Relaxed structures from a DFT study of atomic Cl adsorbed on Ni/Si-terminated NiSi(111)

They can include metastable forms and reference structures, such as a clean host or a free molecule. Learned potentials proposed many of the starting structures, and made any amorphous part.

A slab (ClNi42Si48), relaxed in rev-vdW-DF2 with the first 51 atoms held:
91
Lattice="12.2077 0 0 -3.6401 9.4845 0 0 0 22.5" pbc="T T F"
Si 10.925 0.632 6
Si 5.643 3.794 6
Si 0.36 6.955 6
Ni 10.224 2.833 6.214
Ni 4.942 5.995 6.214
Ni -0.341 9.156 6.214
Si 5.426 0.475 6.349
Si 0.144 3.637 6.349
Si 7.069 6.798 6.349
Si 1.746 1.488 6.425
Si 8.671 4.65 6.425
Si 3.389 7.811 6.425
Ni 3.874 2.291 6.56
Ni -1.409 5.453 6.56
Ni 5.516 8.614 6.56
Si 8.455 1.331 6.774
Si 3.172 4.492 6.774
Si -2.11 7.654 6.774
Ni 6.365 2.25 7.511
Ni 1.083 5.412 7.511
Ni 8.008 8.573 7.511
Ni -0.119 1.743 7.78
Ni 6.806 4.905 7.78
Ni 1.523 8.066 7.78
Si 9.998 2.662 8.517
Si 4.716 5.824 8.517
Si -0.567 8.985 8.517
Ni 2.372 1.702 8.731
Ni 9.297 4.863 8.731
Ni 4.015 8.025 8.731
Si 6.102 0.357 8.942
Si 4.499 2.505 8.866
Si 0.82 3.518 8.942
Si -0.783 5.667 8.866
Si 7.745 6.68 8.942
Si 6.142 8.828 8.866
Ni 8.229 1.16 9.077
Ni 2.947 4.321 9.077
Ni -2.336 7.483 9.077
Si 0.603 0.2 9.291
Si 7.528 3.361 9.291
Si 2.246 6.522 9.291
Ni 10.721 1.119 10.028
Ni 5.438 4.28 10.028
Ni 0.156 7.441 10.028
Ni 4.236 0.612 10.297
Ni -1.046 3.773 10.297
Ni 5.879 6.934 10.297
Si 2.147 1.531 11.033
Si 9.072 4.692 11.033
Si 3.789 7.854 11.033
Ni 1.441 3.716 11.228
Ni 8.367 6.881 11.228
Ni 6.705 0.566 11.266
Si 8.856 1.337 11.417
Si 3.577 4.513 11.409
Si -1.7 7.672 11.425
Si 5.168 2.383 11.457
Si -0.112 5.527 11.486
Si 6.813 8.69 11.498
Ni 0.386 0.003 11.577
Ni 7.308 3.167 11.574
Ni 2.023 6.325 11.57
Si -0.318 2.221 11.795
Si 6.61 5.389 11.792
Si 1.325 8.538 11.768
Ni 9.767 3.134 12.539
Ni 4.486 6.301 12.544
Ni -0.806 9.463 12.603
Ni 3.287 2.626 12.829
Ni -1.998 5.767 12.854
Ni 4.919 8.937 12.865
Si 1.277 3.429 13.635
Si 8.201 6.617 13.634
Si 6.525 0.272 13.664
Ni 5.728 2.517 13.674
Ni 0.448 5.671 13.711
Ni 7.36 8.849 13.724
Si 0.92 0.06 13.949
Si 7.859 3.198 13.931
Si 2.58 6.355 13.929
Ni 1.139 8.17 13.94
Si 9.492 1.239 14.033
Ni -0.513 1.866 13.988
Si 4.227 4.389 14.02
Ni 6.432 5.022 13.982
Si -1.073 7.54 14.016
Si 4.159 0.961 14.245
Si -1.079 4.067 14.23
Si 5.842 7.227 14.239
Cl 3.657 1.01 16.28

A slab (ClNi42Si48), relaxed in rev-vdW-DF2 with the first 51 atoms held:
91
Lattice="12.2077 0 0 -3.6401 9.4845 0 0 0 22.5" pbc="T T F"
Si 10.925 0.632 6
Si 5.643 3.794 6
Si 0.36 6.955 6
Ni 10.224 2.833 6.214
Ni 4.942 5.995 6.214
Ni -0.341 9.156 6.214
Si 5.426 0.475 6.349
Si 0.144 3.637 6.349
Si 7.069 6.798 6.349
Si 1.746 1.488 6.425
Si 8.671 4.65 6.425
Si 3.389 7.811 6.425
Ni 3.874 2.291 6.56
Ni -1.409 5.453 6.56
Ni 5.516 8.614 6.56
Si 8.455 1.331 6.774
Si 3.172 4.492 6.774
Si -2.11 7.654 6.774
Ni 6.365 2.25 7.511
Ni 1.083 5.412 7.511
Ni 8.008 8.573 7.511
Ni -0.119 1.743 7.78
Ni 6.806 4.905 7.78
Ni 1.523 8.066 7.78
Si 9.998 2.662 8.517
Si 4.716 5.824 8.517
Si -0.567 8.985 8.517
Ni 2.372 1.702 8.731
Ni 9.297 4.863 8.731
Ni 4.015 8.025 8.731
Si 6.102 0.357 8.942
Si 4.499 2.505 8.866
Si 0.82 3.518 8.942
Si -0.783 5.667 8.866
Si 7.745 6.68 8.942
Si 6.142 8.828 8.866
Ni 8.229 1.16 9.077
Ni 2.947 4.321 9.077
Ni -2.336 7.483 9.077
Si 0.603 0.2 9.291
Si 7.528 3.361 9.291
Si 2.246 6.522 9.291
Ni 10.721 1.119 10.028
Ni 5.438 4.28 10.028
Ni 0.156 7.441 10.028
Ni 4.236 0.612 10.297
Ni -1.046 3.773 10.297
Ni 5.879 6.934 10.297
Si 2.147 1.531 11.033
Si 9.072 4.692 11.033
Si 3.789 7.854 11.033
Ni 6.726 0.559 11.213
Ni 1.447 3.724 11.206
Ni 8.355 6.878 11.241
Si 8.856 1.363 11.404
Si 3.583 4.516 11.411
Si -1.709 7.664 11.415
Si 5.172 2.363 11.503
Ni 7.304 3.155 11.538
Si -0.114 5.53 11.498
Si 6.803 8.698 11.465
Ni 0.388 0.009 11.571
Ni 2.02 6.335 11.574
Si -0.309 2.234 11.777
Si 6.584 5.378 11.808
Si 1.331 8.554 11.794
Ni -0.79 9.466 12.538
Ni 4.459 6.322 12.56
Ni 9.709 3.102 12.691
Ni 3.285 2.623 12.857
Ni -2.01 5.774 12.86
Ni 4.932 8.989 12.865
Si 6.558 0.331 13.627
Si 1.276 3.49 13.606
Si 8.176 6.601 13.639
Ni 5.727 2.577 13.736
Ni 0.423 5.715 13.727
Ni 7.403 8.847 13.667
Si 7.79 3.494 13.831
Si 2.552 6.409 13.949
Si 0.956 0.039 13.951
Ni -0.447 1.868 13.952
Si 4.152 4.423 14.034
Ni 6.312 5.147 14.024
Si -1.073 7.578 14.028
Ni 1.133 8.218 13.984
Si 9.585 1.147 14.131
Si 4.208 0.932 14.239
Si 5.814 7.335 14.224
Si -1.056 4.077 14.264
Cl 8.991 1.323 16.16
